Relaxed structures from a DFT study of Mn substituting for Sc at the coincidence interface of Al3Sc(111) with O-terminated α-quartz SiO2(0001)

They can include metastable forms and reference structures, such as a clean host or a free molecule. Learned potentials proposed many of the starting structures, and made any amorphous part.

A slab (Al60MnO48Sc19Si20, net moment 5.2 μB), relaxed in r2SCAN with the first 24 atoms held:
148
Lattice="8.6688 5.0049 0 -8.6688 5.0049 0 0 0 38.53" pbc="T T F"
Si -1.861 3.516 15.063
Si -6.321 6.066 15.087
Si 2.376 6.011 15.206
Si -1.43 8.113 15.268
O 2.099 2.583 15.479
O -2.145 4.993 15.578
O 1.904 7.372 15.944
O 7.324 4.431 16.205
O -1.459 2.54 16.318
O -6.461 5.19 16.513
O -0.917 7.055 16.489
O 2.559 5.065 16.567
Al 2.22 3.282 17.142
Al -2.137 5.674 17.226
Al 2.312 8.431 17.369
Sc 6.624 5.895 17.591
Al -0.446 3.307 17.721
Sc 0.767 5.935 17.681
Al -0.732 8.459 17.805
Al 0.95 0.931 17.948
Al -3.807 3.241 17.94
Al 5.022 3.236 17.925
Al 3.835 5.717 17.895
Sc -4.898 5.806 17.953
O -3.616 6.885 6.502
O 5.618 6.519 6.593
O 0.321 4.577 6.682
O 1.128 9.07 6.745
O 3.018 3.182 7.555
O 6.413 5.555 7.612
O 1.832 8.012 7.742
Si -4.367 7.157 7.885
O 1.751 2.618 8.005
Si 0.682 3.912 8.086
Si 5.181 6.472 8.149
Si 0.674 9.009 8.296
O 3.82 5.803 8.624
O -4.992 5.878 8.667
O -0.739 8.43 8.75
O -0.547 3.215 8.886
O -3.351 7.87 8.944
O 1.306 5.029 9.091
O -3.136 2.673 9.157
O -7.521 5.136 9.349
Si 2.667 5.577 9.72
Si -2.022 8.303 9.712
Si -6.055 5.648 9.84
Si -1.784 3.175 9.892
O 2.303 6.987 10.438
O -2.105 4.621 10.539
O 6.357 4.721 10.456
O 2.457 1.956 10.778
O -5.456 4.478 10.8
O 3.225 4.529 10.844
O -1.649 7.221 10.865
O -1.449 2.137 11.105
Si 2.853 8.081 11.474
Si 6.972 5.642 11.629
Si -1.724 5.785 11.574
Si 2.834 3.215 11.693
O 8.358 4.976 12.12
O 4.175 7.494 12.188
O -0.291 5.449 12.254
O 1.541 3.553 12.599
O 1.724 8.305 12.619
O 4.067 2.842 12.693
O -2.842 5.86 12.759
O 5.952 5.702 12.913
Si 0.579 9.246 13.227
Si 0.431 4.46 13.298
Si 4.848 6.76 13.435
Si -3.779 6.827 13.635
O -0.648 3.488 14
O -7.424 5.407 14.133
O -0.359 8.246 14.097
O 3.715 5.997 14.337
O -3.177 2.854 14.414
O 1.113 5.4 14.446
O -4.817 5.903 14.5
O -2.872 7.712 14.686
Sc -2.069 4.224 19.996
Al 2.331 6.655 20.021
Sc 0.826 9.113 20.046
Al -0.651 1.692 20.104
Al 0.844 4.217 20.102
Al 6.563 4.192 20.079
Al -0.626 6.667 20.102
Al 2.266 1.636 20.179
Al -4.954 4.17 20.239
Al -3.532 6.697 20.224
Al 5.188 6.651 20.173
Sc 3.682 4.128 20.252
Al -2.069 2.508 22.466
Sc 0.82 2.509 22.482
Al 3.711 2.481 22.54
Al -6.419 4.991 22.503
Al -3.507 4.983 22.508
Al -0.635 5.007 22.461
Al 2.24 5.011 22.499
Al 5.155 5.01 22.529
Al 8.045 5.012 22.472
Sc -2.064 7.523 22.488
Al 0.813 7.502 22.472
Sc 3.696 7.484 22.51
Al 0.812 0.839 24.841
Sc 0.814 5.849 24.849
Al -0.626 8.345 24.847
Al -3.517 3.339 24.861
Al -0.633 3.342 24.853
Al 2.25 3.34 24.861
Al 5.157 3.333 24.865
Sc -4.966 5.834 24.875
Al -2.071 5.845 24.864
Al 3.702 5.844 24.87
Sc 6.595 5.84 24.853
Al 2.258 8.34 24.863
Al -0.647 1.676 27.213
Al 2.255 1.675 27.212
Al -4.966 4.177 27.242
Sc -2.084 4.176 27.211
Al 0.798 4.191 27.233
Sc 3.693 4.175 27.21
Al 6.593 4.171 27.22
Al -3.516 6.673 27.238
Al -0.627 6.67 27.247
Al 2.247 6.674 27.246
Al 5.148 6.672 27.228
Sc 0.809 9.181 27.205
Sc 0.801 2.477 29.55
Al 3.695 2.527 29.546
Al -2.057 2.544 29.592
Al -6.429 4.961 29.579
Al 5.086 4.999 29.615
Al 8.047 5.017 29.581
Sc -2.082 7.548 29.605
Sc 3.736 7.5 29.594
Al -3.477 5.013 29.675
Al -0.611 5.025 29.674
Al 2.189 5.004 29.695
Al 0.813 7.469 29.733
Mn -5.078 5.938 31.602
Al 2.346 3.27 31.892
Al 3.597 5.736 31.944
Sc 6.574 5.878 31.877
Al 2.283 8.409 31.919
Al -0.498 8.531 31.926
Al 0.929 0.795 31.983
Al 5.04 3.381 31.993

A slab (Al60MnO48Sc19Si20, net moment 5.5 μB), relaxed in r2SCAN with the first 24 atoms held:
148
Lattice="8.6688 5.0049 0 -8.6688 5.0049 0 0 0 38.53" pbc="T T F"
Si -1.861 3.516 15.063
Si -6.321 6.066 15.087
Si 2.376 6.011 15.206
Si -1.43 8.113 15.268
O 2.099 2.583 15.479
O -2.145 4.993 15.578
O 1.904 7.372 15.944
O 7.324 4.431 16.205
O -1.459 2.54 16.318
O -6.461 5.19 16.513
O -0.917 7.055 16.489
O 2.559 5.065 16.567
Al 2.22 3.282 17.142
Al -2.137 5.674 17.226
Al 2.312 8.431 17.369
Sc 6.624 5.895 17.591
Al -0.446 3.307 17.721
Sc 0.767 5.935 17.681
Al -0.732 8.459 17.805
Al 0.95 0.931 17.948
Al -3.807 3.241 17.94
Al 5.022 3.236 17.925
Al 3.835 5.717 17.895
Sc -4.898 5.806 17.953
O -3.624 6.889 6.498
O 5.614 6.522 6.591
O 0.317 4.587 6.687
O 1.131 9.073 6.747
O 3.016 3.185 7.556
O 6.41 5.556 7.609
O 1.834 8.016 7.744
Si -4.37 7.159 7.884
O 1.749 2.62 8.003
Si 0.679 3.915 8.087
Si 5.179 6.473 8.148
Si 0.674 9.011 8.297
O 3.818 5.802 8.623
O -4.994 5.88 8.666
O -0.74 8.432 8.749
O -0.55 3.214 8.884
O -3.351 7.87 8.942
O 1.305 5.028 9.095
O -3.139 2.672 9.157
O -7.523 5.138 9.35
Si 2.667 5.577 9.721
Si -2.022 8.302 9.71
Si -6.056 5.649 9.84
Si -1.785 3.174 9.891
O 2.304 6.988 10.438
O -2.106 4.619 10.54
O 6.356 4.72 10.456
O 2.458 1.957 10.777
O -5.456 4.479 10.8
O 3.226 4.53 10.846
O -1.649 7.219 10.862
O -1.449 2.135 11.103
Si 2.853 8.082 11.474
Si 6.972 5.641 11.628
Si -1.724 5.784 11.573
Si 2.835 3.216 11.694
O 8.357 4.976 12.12
O 4.176 7.496 12.188
O -0.291 5.449 12.254
O 1.541 3.553 12.599
O 1.724 8.306 12.619
O 4.067 2.843 12.694
O -2.842 5.861 12.759
O 5.951 5.702 12.912
Si 0.579 9.246 13.227
Si 0.431 4.461 13.298
Si 4.848 6.76 13.435
Si -3.779 6.828 13.635
O -0.648 3.489 14
O -7.425 5.407 14.133
O -0.358 8.246 14.097
O 3.714 5.997 14.337
O -3.177 2.853 14.414
O 1.112 5.4 14.446
O -4.817 5.903 14.5
O -2.872 7.712 14.687
Sc -2.07 4.223 19.995
Al 2.329 6.653 20.023
Sc 0.824 9.112 20.043
Al -0.651 1.691 20.107
Al 0.843 4.215 20.104
Al 6.563 4.193 20.079
Al -0.625 6.665 20.103
Al 2.265 1.635 20.182
Sc 3.682 4.127 20.25
Al -4.956 4.169 20.239
Al 5.189 6.65 20.174
Al -3.533 6.697 20.224
Al -2.07 2.504 22.465
Sc 0.819 2.506 22.495
Al 3.711 2.477 22.538
Al -6.419 4.988 22.504
Al -3.508 4.981 22.506
Al -0.635 5.006 22.459
Al 2.237 5.01 22.498
Al 5.155 5.008 22.529
Al 8.043 5.011 22.473
Sc -2.064 7.522 22.489
Al 0.813 7.501 22.472
Sc 3.695 7.481 22.512
Sc 0.814 5.843 24.849
Al -0.624 8.345 24.849
Al 0.811 0.836 24.857
Al -3.525 3.335 24.856
Al -0.631 3.338 24.854
Al 2.247 3.333 24.87
Al 5.157 3.332 24.861
Sc -4.969 5.832 24.875
Al -2.072 5.848 24.855
Al 3.7 5.843 24.87
Sc 6.594 5.841 24.855
Al 2.255 8.339 24.864
Al -0.622 1.684 27.234
Al 2.235 1.679 27.247
Al -4.977 4.183 27.249
Sc -2.097 4.182 27.178
Al 0.8 4.167 27.249
Sc 3.713 4.174 27.195
Al 6.599 4.183 27.23
Al -3.529 6.674 27.233
Al -0.63 6.664 27.246
Al 5.15 6.677 27.238
Sc 0.811 9.153 27.21
Al 2.247 6.663 27.261
Mn 0.792 2.525 29.415
Al -1.993 2.537 29.554
Al 3.645 2.49 29.566
Al -6.455 5.02 29.608
Al -3.444 4.999 29.605
Al -0.596 4.987 29.616
Al 2.157 4.956 29.63
Al 5.042 4.998 29.594
Al 8.056 5.097 29.576
Sc -2.113 7.547 29.6
Sc 3.727 7.536 29.631
Al 0.777 7.456 29.729
Al 2.209 3.248 31.777
Al 0.818 0.904 31.868
Al 3.467 5.705 31.894
Sc -4.877 5.781 31.891
Sc 6.432 5.915 31.857
Al 2.112 8.398 31.917
Al -0.584 8.607 31.908
Al 4.977 3.427 31.979
